Relaxed structures: F-43m ZnSe(111)A on Pmn21 Ag3PSe4(010)

8 cells of ZnSe(111)A on 2 of Ag3PSe4(010), with [10-1] along [100]; the film is strained by −0.1% and −1.4% in the plane and +0.5% along its normal. The learned potential PET-MAD placed the film on the substrate, for up to three pairs of terminations. DFT then relaxed up to 6 Å on each side of the interface, with the rest of the substrate held and the rest of the film rigid, and the same atoms of each slab alone.

The interface (48 Ag, 16 P, 120 Se and 56 Zn atoms), relaxed in r2SCAN+rVV10:
240
Lattice="0 7.9721 0 -13.6347 0 0 0 0 64" pbc="T T F"
Se -9.807 1.784 7.128
Se -2.989 1.784 7.128
Se -9.803 6.195 7.127
Se -2.985 6.195 7.127
Se -12.723 7.962 8.117
Se -5.905 7.962 8.117
P -10.497 0.003 8.271
P -3.679 0.003 8.271
Ag -7.552 2.116 8.273
Ag -0.735 2.116 8.273
Ag -7.555 5.837 8.26
Ag -0.737 5.837 8.26
Ag -9.965 3.989 8.632
Ag -3.147 3.989 8.632
Se -12.836 3.983 9.16
Se -6.019 3.983 9.16
Se -9.579 0.003 10.331
Se -2.762 0.003 10.331
Ag -6.838 0 10.601
Ag -0.02 0 10.601
P -7.016 3.987 11.142
P -0.199 3.987 11.142
Se -9.247 3.985 11.164
Se -2.43 3.985 11.164
Ag -10.624 1.806 11.896
Ag -3.807 1.806 11.896
Ag -10.624 6.166 11.896
Ag -3.807 6.166 11.896
Se -13.167 2.17 12.223
Se -6.349 2.17 12.223
Se -13.167 5.802 12.223
Se -6.349 5.802 12.223
Se -9.758 1.816 14.432
Se -2.941 1.816 14.432
Se -9.758 6.157 14.432
Se -2.941 6.157 14.432
Ag -7.216 2.18 14.76
Ag -0.399 2.18 14.76
Ag -7.216 5.792 14.76
Ag -0.399 5.792 14.76
Se -12.659 0 15.508
Se -5.842 0 15.508
P -10.439 0 15.552
P -3.622 0 15.552
Ag -10.229 3.986 15.877
Ag -3.412 3.986 15.877
Se -12.914 3.986 16.252
Se -6.097 3.986 16.252
Se -9.505 0 17.569
Se -2.688 0 17.569
Ag -6.821 0 17.944
Ag -0.003 0 17.944
Se -9.251 3.986 18.313
P -7.031 3.986 18.27
Se -2.433 3.986 18.313
P -0.213 3.986 18.27
Ag -10.624 1.806 19.061
Ag -3.807 1.806 19.061
Ag -10.624 6.166 19.061
Ag -3.807 6.166 19.061
Se -13.167 2.17 19.389
Se -6.349 2.17 19.389
Se -13.167 5.802 19.389
Se -6.349 5.802 19.389
Se -9.758 1.816 21.598
Se -2.941 1.816 21.598
Se -9.758 6.157 21.598
Se -2.941 6.157 21.598
Ag -7.216 2.18 21.926
Ag -0.399 2.18 21.926
Ag -7.216 5.792 21.926
Ag -0.399 5.792 21.926
Se -12.659 0 22.674
P -10.439 0 22.718
Se -5.842 0 22.674
P -3.622 0 22.718
Ag -10.229 3.986 23.043
Ag -3.412 3.986 23.043
Se -12.914 3.986 23.418
Se -6.097 3.986 23.418
Se -9.505 0 24.735
Se -2.688 0 24.735
Ag -6.821 0 25.11
Ag -0.003 0 25.11
P -7.031 3.986 25.435
P -0.213 3.986 25.435
Se -9.251 3.986 25.479
Se -2.433 3.986 25.479
Ag -10.624 1.806 26.227
Ag -3.807 1.806 26.227
Ag -10.624 6.166 26.227
Ag -3.807 6.166 26.227
Se -13.167 2.17 26.555
Se -6.349 2.17 26.555
Se -13.167 5.802 26.555
Se -6.349 5.802 26.555
Se -9.758 1.816 28.764
Se -2.941 1.816 28.764
Se -9.758 6.157 28.764
Se -2.941 6.157 28.764
Ag -7.216 2.18 29.091
Ag -0.399 2.18 29.091
Ag -7.216 5.792 29.091
Ag -0.399 5.792 29.091
Se -12.649 0 29.647
Se -5.833 0 29.652
P -10.445 0 29.915
P -3.628 0 29.909
Ag -10.123 3.986 30.133
Ag -3.273 3.985 30.167
Se -12.82 3.986 30.47
Se -5.983 3.986 30.459
Ag -7.093 0.007 31.938
Ag -0.25 0.004 31.938
Se -2.863 0.006 32
Se -9.709 7.961 32.02
Se -9.133 3.982 32.526
P -6.917 3.988 32.465
P -0.106 3.99 32.483
Se -2.327 3.998 32.586
Se -13.051 2.077 33.443
Se -6.223 2.078 33.433
Se -13.049 5.902 33.442
Se -6.228 5.901 33.431
Ag -10.423 2.006 33.757
Ag -3.611 1.951 33.761
Ag -10.428 5.939 33.777
Ag -3.617 6.049 33.767
Zn -6.975 1.912 35.856
Zn -0.149 2.183 35.876
Zn -0.149 5.797 35.875
Zn -6.972 6.066 35.855
Zn -10.275 0.005 36.138
Zn -3.458 3.987 36.145
Se -2.489 1.831 36.225
Se -9.324 2.162 36.223
Se -9.32 5.823 36.23
Se -2.489 6.143 36.226
Se -5.641 0.004 36.338
Se -12.683 0.004 36.392
Se -12.412 3.99 36.511
Se -5.844 3.989 36.534
Zn -5.97 0.003 38.728
Zn -9.384 2.007 38.74
Zn -2.565 1.97 38.736
Zn -9.383 5.972 38.747
Zn -2.565 6.009 38.737
Zn -12.757 0.004 38.842
Zn -12.798 3.99 38.849
Zn -5.932 3.989 38.94
Se -8.253 0.004 39.583
Se -1.423 0.004 39.608
Se -4.82 1.963 39.647
Se -8.259 3.988 39.614
Se -1.469 3.99 39.598
Se -4.82 6.016 39.647
Se -11.637 1.995 39.653
Se -11.637 5.984 39.654
Zn -8.236 0.003 42.069
Zn -1.419 0.003 42.069
Zn -11.645 1.996 42.069
Zn -4.828 1.996 42.069
Zn -8.236 3.989 42.069
Zn -1.419 3.989 42.069
Zn -11.645 5.982 42.069
Zn -4.828 5.982 42.069
Se -10.518 0.003 42.902
Se -3.701 0.003 42.902
Se -7.11 1.996 42.902
Se -0.292 1.996 42.902
Se -10.518 3.989 42.902
Se -3.701 3.989 42.902
Se -7.11 5.982 42.902
Se -0.292 5.982 42.902
Zn -10.509 0.003 45.346
Zn -3.691 0.003 45.346
Zn -7.1 1.996 45.346
Zn -0.283 1.996 45.346
Zn -10.509 3.989 45.346
Zn -3.691 3.989 45.346
Zn -7.1 5.982 45.346
Zn -0.283 5.982 45.346
Se -12.791 0.003 46.179
Se -5.973 0.003 46.179
Se -9.382 1.996 46.179
Se -2.565 1.996 46.179
Se -12.791 3.989 46.179
Se -5.973 3.989 46.179
Se -9.382 5.982 46.179
Se -2.565 5.982 46.179
Zn -12.781 0.003 48.623
Zn -5.964 0.003 48.623
Zn -9.373 1.996 48.623
Zn -2.555 1.996 48.623
Zn -12.781 3.989 48.623
Zn -5.964 3.989 48.623
Zn -9.373 5.982 48.623
Zn -2.555 5.982 48.623
Se -8.246 0.003 49.456
Se -1.429 0.003 49.456
Se -11.655 1.996 49.456
Se -4.837 1.996 49.456
Se -8.246 3.989 49.456
Se -1.429 3.989 49.456
Se -11.655 5.982 49.456
Se -4.837 5.982 49.456
Zn -8.236 0.003 51.9
Zn -1.419 0.003 51.9
Zn -11.645 1.996 51.9
Zn -4.828 1.996 51.9
Zn -8.236 3.989 51.9
Zn -1.419 3.989 51.9
Zn -11.645 5.982 51.9
Zn -4.828 5.982 51.9
Se -3.707 0.004 52.687
Se -7.111 1.994 52.685
Se -0.295 2 52.688
Se -10.524 3.99 52.687
Se -7.112 5.986 52.688
Se -0.294 5.98 52.685
Se -10.517 0.003 52.826
Se -3.7 3.989 52.826
Zn -3.882 0.012 55.108
Zn -7.045 1.869 55.105
Zn -0.239 2.133 55.113
Zn -10.699 3.998 55.108
Zn -0.228 5.855 55.105
Zn -7.056 6.119 55.113
Zn -3.673 3.985 55.308
Zn -10.491 7.971 55.308
Se -12.848 0.009 56.032
Se -9.378 2.07 56.047
Se -6.03 3.995 56.032
Se -2.56 6.056 56.047
Se -2.56 1.932 56.08
Se -9.377 5.918 56.08
Se -6.01 0.008 56.17
Se -12.828 3.994 56.17
Zn -8.244 3.983 56.884
Zn -1.427 7.969 56.884

The strained slab of F-43m ZnSe(111)A alone (56 Se and 56 Zn atoms), relaxed in r2SCAN+rVV10:
112
Lattice="0 7.9721 0 -13.6347 0 0 0 0 34.56" pbc="T T F"
Zn -10.31 0.005 6.957
Se -5.726 0.005 7.032
Se -2.65 1.812 7.027
Zn -7.153 1.859 6.959
Zn -0.337 2.14 6.96
Se -9.467 2.182 7.027
Se -12.544 3.991 7.032
Zn -3.493 3.991 6.958
Se -9.468 5.798 7.026
Zn -0.337 5.845 6.957
Zn -7.155 6.126 6.96
Se -2.65 6.168 7.027
Se -12.761 0.005 7.075
Se -5.944 3.993 7.076
Zn -5.942 0.004 9.476
Zn -9.369 2.007 9.473
Zn -2.552 1.984 9.474
Zn -12.76 3.99 9.476
Zn -9.369 5.97 9.474
Zn -2.551 5.993 9.473
Zn -12.771 0.004 9.56
Zn -5.953 3.99 9.56
Se -8.239 0.002 10.332
Se -1.422 3.988 10.332
Se -1.427 0.002 10.355
Se -11.644 2.001 10.355
Se -4.827 1.991 10.356
Se -8.244 3.988 10.355
Se -11.644 5.977 10.355
Se -4.826 5.987 10.356
Zn -8.245 0.003 12.788
Zn -1.427 0.003 12.788
Zn -11.653 1.996 12.788
Zn -4.836 1.996 12.788
Zn -8.245 3.989 12.788
Zn -1.427 3.989 12.788
Zn -11.653 5.982 12.788
Zn -4.836 5.982 12.788
Se -10.527 0.004 13.621
Se -3.709 0.004 13.621
Se -7.118 1.997 13.621
Se -0.301 1.997 13.621
Se -10.527 3.99 13.621
Se -3.709 3.99 13.621
Se -7.118 5.983 13.621
Se -0.301 5.983 13.621
Zn -10.517 0.003 16.065
Zn -3.7 0.003 16.065
Zn -7.109 1.996 16.065
Zn -0.291 1.996 16.065
Zn -10.517 3.989 16.065
Zn -3.7 3.989 16.065
Zn -7.109 5.982 16.065
Zn -0.291 5.982 16.065
Se -12.799 0.004 16.898
Se -5.982 0.004 16.898
Se -9.39 1.997 16.898
Se -2.573 1.997 16.898
Se -12.799 3.99 16.898
Se -5.982 3.99 16.898
Se -9.39 5.983 16.898
Se -2.573 5.983 16.898
Zn -12.79 0.003 19.342
Zn -5.972 0.003 19.342
Zn -9.381 1.996 19.342
Zn -2.564 1.996 19.342
Zn -12.79 3.989 19.342
Zn -5.972 3.989 19.342
Zn -9.381 5.982 19.342
Zn -2.564 5.982 19.342
Se -8.254 0.004 20.175
Se -1.437 0.004 20.175
Se -11.663 1.997 20.175
Se -4.846 1.997 20.175
Se -8.254 3.99 20.175
Se -1.437 3.99 20.175
Se -11.663 5.983 20.175
Se -4.846 5.983 20.175
Zn -8.245 0.003 22.619
Zn -1.427 0.003 22.619
Zn -11.653 1.996 22.619
Zn -4.836 1.996 22.619
Zn -8.245 3.989 22.619
Zn -1.427 3.989 22.619
Zn -11.653 5.982 22.619
Zn -4.836 5.982 22.619
Se -3.715 0.004 23.406
Se -7.12 1.994 23.404
Se -0.303 2 23.407
Se -10.533 3.99 23.406
Se -7.12 5.986 23.407
Se -0.302 5.98 23.404
Se -10.526 0.003 23.545
Se -3.708 3.989 23.545
Zn -3.89 0.012 25.827
Zn -7.054 1.869 25.825
Zn -0.247 2.133 25.832
Zn -10.708 3.998 25.827
Zn -0.237 5.855 25.825
Zn -7.065 6.119 25.832
Zn -10.499 -0.001 26.027
Zn -3.682 3.986 26.027
Se -12.856 0.009 26.751
Se -2.569 1.932 26.799
Se -9.386 2.07 26.766
Se -6.039 3.995 26.751
Se -9.386 5.918 26.799
Se -2.569 6.056 26.766
Se -6.019 0.008 26.89
Se -12.836 3.994 26.89
Zn -8.253 3.983 27.604
Zn -1.436 7.97 27.604

The interface (48 Ag, 16 P, 120 Se and 56 Zn atoms), relaxed in r2SCAN+rVV10:
240
Lattice="0 7.9721 0 -13.6347 0 0 0 0 64" pbc="T T F"
Se -9.807 1.784 7.026
Se -2.989 1.784 7.026
Se -9.803 6.195 7.024
Se -2.985 6.195 7.024
Se -12.723 7.962 8.015
Se -5.905 7.962 8.015
P -10.497 0.003 8.169
P -3.679 0.003 8.169
Ag -7.552 2.116 8.17
Ag -0.735 2.116 8.17
Ag -7.555 5.837 8.157
Ag -0.737 5.837 8.157
Ag -9.965 3.989 8.529
Ag -3.147 3.989 8.529
Se -12.836 3.983 9.058
Se -6.019 3.983 9.058
Se -9.579 0.003 10.228
Se -2.762 0.003 10.228
Ag -6.838 0 10.499
Ag -0.02 0 10.499
P -7.016 3.987 11.039
P -0.199 3.987 11.039
Se -9.247 3.985 11.062
Se -2.43 3.985 11.062
Ag -10.624 1.806 11.793
Ag -3.807 1.806 11.793
Ag -10.624 6.166 11.793
Ag -3.807 6.166 11.793
Se -13.167 2.17 12.12
Se -6.349 2.17 12.12
Se -13.167 5.802 12.12
Se -6.349 5.802 12.12
Se -9.758 1.816 14.329
Se -2.941 1.816 14.329
Se -9.758 6.157 14.329
Se -2.941 6.157 14.329
Ag -7.216 2.18 14.657
Ag -0.399 2.18 14.657
Ag -7.216 5.792 14.657
Ag -0.399 5.792 14.657
Se -12.659 0 15.405
P -10.439 0 15.449
Se -5.842 0 15.405
P -3.622 0 15.449
Ag -10.229 3.986 15.774
Ag -3.412 3.986 15.774
Se -12.914 3.986 16.149
Se -6.097 3.986 16.149
Se -9.505 0 17.467
Se -2.688 0 17.467
Ag -6.821 0 17.841
Ag -0.003 0 17.841
Se -9.251 3.986 18.21
P -7.031 3.986 18.167
Se -2.433 3.986 18.21
P -0.213 3.986 18.167
Ag -10.624 1.806 18.959
Ag -3.807 1.806 18.959
Ag -10.624 6.166 18.959
Ag -3.807 6.166 18.959
Se -13.167 2.17 19.286
Se -6.349 2.17 19.286
Se -13.167 5.802 19.286
Se -6.349 5.802 19.286
Se -9.758 1.816 21.495
Se -2.941 1.816 21.495
Se -9.758 6.157 21.495
Se -2.941 6.157 21.495
Ag -7.216 2.18 21.823
Ag -0.399 2.18 21.823
Ag -7.216 5.792 21.823
Ag -0.399 5.792 21.823
Se -12.659 0 22.571
P -10.439 0 22.615
Se -5.842 0 22.571
P -3.622 0 22.615
Ag -10.229 3.986 22.94
Ag -3.412 3.986 22.94
Se -12.914 3.986 23.315
Se -6.097 3.986 23.315
Se -9.505 0 24.633
Se -2.688 0 24.633
Ag -6.821 0 25.007
Ag -0.003 0 25.007
P -7.031 3.986 25.333
P -0.213 3.986 25.333
Se -9.251 3.986 25.376
Se -2.433 3.986 25.376
Ag -10.624 1.806 26.125
Ag -3.807 1.806 26.125
Ag -10.624 6.166 26.125
Ag -3.807 6.166 26.125
Se -13.167 2.17 26.452
Se -6.349 2.17 26.452
Se -13.167 5.802 26.452
Se -6.349 5.802 26.452
Se -9.758 1.816 28.661
Se -2.941 1.816 28.661
Se -9.758 6.157 28.661
Se -2.941 6.157 28.661
Ag -7.216 2.18 28.989
Ag -0.399 2.18 28.989
Ag -7.216 5.792 28.989
Ag -0.399 5.792 28.989
Se -12.696 0.001 29.849
Se -5.876 0 29.849
P -10.457 7.969 29.756
P -3.638 7.969 29.756
Ag -9.997 3.971 30.192
Ag -3.177 3.967 30.195
Se -12.743 4.016 30.526
Se -5.927 4.016 30.526
Se -9.529 0.04 31.74
Se -2.705 0.045 31.738
Ag -6.794 7.925 32.348
Ag -13.595 7.931 32.354
P -13.521 3.936 32.59
P -6.702 3.921 32.592
Se -8.945 4.102 32.626
Se -2.127 4.139 32.629
Ag -10.243 2.036 33.529
Ag -3.412 2.062 33.507
Ag -10.294 6.22 33.626
Ag -3.511 6.258 33.626
Se -5.979 2.142 33.716
Se -12.807 2.156 33.722
Se -12.849 5.704 33.859
Se -6.048 5.695 33.863
Se -8.789 0.224 34.738
Se -1.977 0.24 34.74
Zn -13.254 4.615 36.217
Zn -6.437 4.61 36.221
Zn -9.933 2.224 36.263
Zn -3.109 2.219 36.257
Zn -9.927 6.604 36.386
Zn -3.116 6.605 36.384
Zn -6.919 0.506 36.505
Zn -0.103 0.509 36.508
Se -10.984 4.433 36.993
Se -4.165 4.429 36.991
Se -11.344 0.468 37.196
Se -4.528 0.472 37.197
Se -7.701 2.674 37.175
Se -0.881 2.678 37.179
Se -7.692 6.362 37.364
Se -0.88 6.365 37.36
Zn -11.115 4.479 39.514
Zn -4.297 4.478 39.512
Zn -11.148 0.499 39.631
Zn -4.331 0.5 39.632
Zn -7.709 2.512 39.62
Zn -0.892 2.512 39.621
Zn -7.708 6.464 39.748
Zn -0.891 6.464 39.745
Se -8.84 0.499 40.462
Se -2.023 0.499 40.462
Se -12.249 2.492 40.462
Se -5.431 2.492 40.462
Se -8.84 4.485 40.462
Se -2.023 4.485 40.462
Se -12.249 6.478 40.462
Se -5.431 6.478 40.462
Zn -8.85 0.498 42.906
Zn -2.032 0.498 42.906
Zn -12.258 2.491 42.906
Zn -5.441 2.491 42.906
Zn -8.85 4.484 42.906
Zn -2.032 4.484 42.906
Zn -12.258 6.477 42.906
Zn -5.441 6.477 42.906
Se -13.385 0.499 43.739
Se -6.568 0.499 43.739
Se -9.976 2.492 43.739
Se -3.159 2.492 43.739
Se -13.385 4.485 43.739
Se -6.568 4.485 43.739
Se -9.976 6.478 43.739
Se -3.159 6.478 43.739
Zn -13.394 0.498 46.182
Zn -6.577 0.498 46.182
Zn -9.986 2.491 46.182
Zn -3.169 2.491 46.182
Zn -13.394 4.484 46.182
Zn -6.577 4.484 46.182
Zn -9.986 6.477 46.182
Zn -3.169 6.477 46.182
Se -11.112 0.499 47.016
Se -4.295 0.499 47.016
Se -7.704 2.492 47.016
Se -0.887 2.492 47.016
Se -11.112 4.485 47.016
Se -4.295 4.485 47.016
Se -7.704 6.478 47.016
Se -0.887 6.478 47.016
Zn -11.122 0.498 49.459
Zn -4.305 0.498 49.459
Zn -7.713 2.491 49.459
Zn -0.896 2.491 49.459
Zn -11.122 4.484 49.459
Zn -4.305 4.484 49.459
Zn -7.713 6.477 49.459
Zn -0.896 6.477 49.459
Se -8.84 0.499 50.292
Se -2.023 0.499 50.292
Se -12.249 2.492 50.292
Se -5.431 2.492 50.292
Se -8.84 4.485 50.292
Se -2.023 4.485 50.292
Se -12.249 6.478 50.292
Se -5.431 6.478 50.292
Zn -8.815 0.506 52.736
Zn -2.015 0.505 52.729
Zn -12.254 2.518 52.735
Zn -5.434 2.481 52.735
Zn -8.833 4.491 52.729
Zn -1.997 4.492 52.736
Zn -12.252 6.467 52.735
Zn -5.437 6.504 52.735
Se -6.551 0.507 53.55
Se -13.369 4.493 53.55
Se -13.349 0.506 53.573
Se -9.969 2.485 53.577
Se -3.149 2.513 53.576
Se -6.532 4.492 53.573
Se -9.967 6.499 53.576
Se -3.151 6.471 53.577
Zn -9.718 2.921 55.948
Zn -2.901 6.907 55.948
Zn -6.545 0.515 55.996
Zn -0.191 0.512 55.952
Zn -2.899 2.085 55.95
Zn -13.362 4.501 55.996
Zn -7.008 4.498 55.952
Zn -9.716 6.071 55.95
Se -4.311 0.511 56.998
Se -7.648 2.47 56.989
Se -0.828 2.543 56.983
Se -11.128 4.497 56.998
Se -7.646 6.529 56.983
Se -0.83 6.456 56.989

The strained slab of F-43m ZnSe(111)A alone (56 Se and 56 Zn atoms), relaxed in r2SCAN+rVV10:
112
Lattice="0 7.9721 0 -13.6347 0 0 0 0 35.84" pbc="T T F"
Se -8.843 0.499 6.723
Se -2.027 0.501 6.722
Zn -9.88 2.128 8.331
Zn -3.063 2.13 8.332
Zn -9.878 6.836 8.327
Zn -3.06 6.838 8.326
Zn -6.995 0.498 8.385
Zn -0.179 0.499 8.384
Zn -13.225 4.484 9.05
Se -10.892 4.481 9.015
Zn -6.408 4.485 9.049
Se -4.075 4.482 9.015
Se -11.426 0.495 9.276
Se -4.608 0.495 9.275
Se -7.721 2.569 9.441
Se -0.904 2.568 9.442
Se -7.722 6.4 9.443
Se -0.905 6.399 9.442
Zn -11.076 4.484 11.614
Zn -4.259 4.484 11.614
Zn -11.147 0.498 11.712
Zn -4.33 0.498 11.712
Zn -7.699 2.49 11.842
Zn -0.882 2.49 11.843
Zn -7.7 6.476 11.842
Zn -0.883 6.477 11.843
Se -8.83 0.498 12.582
Se -2.013 0.498 12.582
Se -12.239 2.491 12.582
Se -5.421 2.491 12.582
Se -8.83 4.484 12.582
Se -2.013 4.484 12.582
Se -12.239 6.477 12.582
Se -5.421 6.477 12.582
Zn -8.84 0.497 15.026
Zn -2.022 0.497 15.026
Zn -12.248 2.49 15.026
Zn -5.431 2.49 15.026
Zn -8.84 4.483 15.026
Zn -2.022 4.483 15.026
Zn -12.248 6.476 15.026
Zn -5.431 6.476 15.026
Se -13.375 0.498 15.859
Se -6.558 0.498 15.859
Se -9.966 2.491 15.859
Se -3.149 2.491 15.859
Se -13.375 4.484 15.859
Se -6.558 4.484 15.859
Se -9.966 6.477 15.859
Se -3.149 6.477 15.859
Zn -13.384 0.497 18.303
Zn -6.567 0.497 18.303
Zn -9.976 2.49 18.303
Zn -3.159 2.49 18.303
Zn -13.384 4.483 18.303
Zn -6.567 4.483 18.303
Zn -9.976 6.476 18.303
Zn -3.159 6.476 18.303
Se -11.102 0.498 19.136
Se -4.285 0.498 19.136
Se -7.694 2.491 19.136
Se -0.876 2.491 19.136
Se -11.102 4.484 19.136
Se -4.285 4.484 19.136
Se -7.694 6.477 19.136
Se -0.876 6.477 19.136
Zn -11.112 0.497 21.58
Zn -4.295 0.497 21.58
Zn -7.703 2.49 21.58
Zn -0.886 2.49 21.58
Zn -11.112 4.483 21.58
Zn -4.295 4.483 21.58
Zn -7.703 6.476 21.58
Zn -0.886 6.476 21.58
Se -8.83 0.498 22.413
Se -2.013 0.498 22.413
Se -12.239 2.491 22.413
Se -5.421 2.491 22.413
Se -8.83 4.484 22.413
Se -2.013 4.484 22.413
Se -12.239 6.477 22.413
Se -5.421 6.477 22.413
Zn -2.005 0.504 24.85
Zn -8.823 4.49 24.85
Zn -8.805 0.506 24.856
Zn -12.244 2.517 24.856
Zn -5.425 2.48 24.856
Zn -1.987 4.492 24.856
Zn -12.242 6.466 24.856
Zn -5.427 6.503 24.856
Se -13.339 0.505 25.694
Se -6.541 0.506 25.67
Se -9.959 2.484 25.697
Se -3.139 2.512 25.697
Se -13.359 4.492 25.67
Se -6.522 4.491 25.694
Se -9.957 6.498 25.697
Se -3.141 6.47 25.697
Zn -6.535 0.514 28.116
Zn -0.181 0.511 28.073
Zn -2.889 2.084 28.071
Zn -9.708 2.92 28.068
Zn -13.352 4.5 28.116
Zn -6.998 4.497 28.073
Zn -9.706 6.07 28.071
Zn -2.891 6.907 28.068
Se -4.301 0.51 29.118
Se -7.638 2.469 29.11
Se -0.818 2.542 29.104
Se -11.118 4.496 29.118
Se -7.636 6.528 29.104
Se -0.82 6.455 29.11
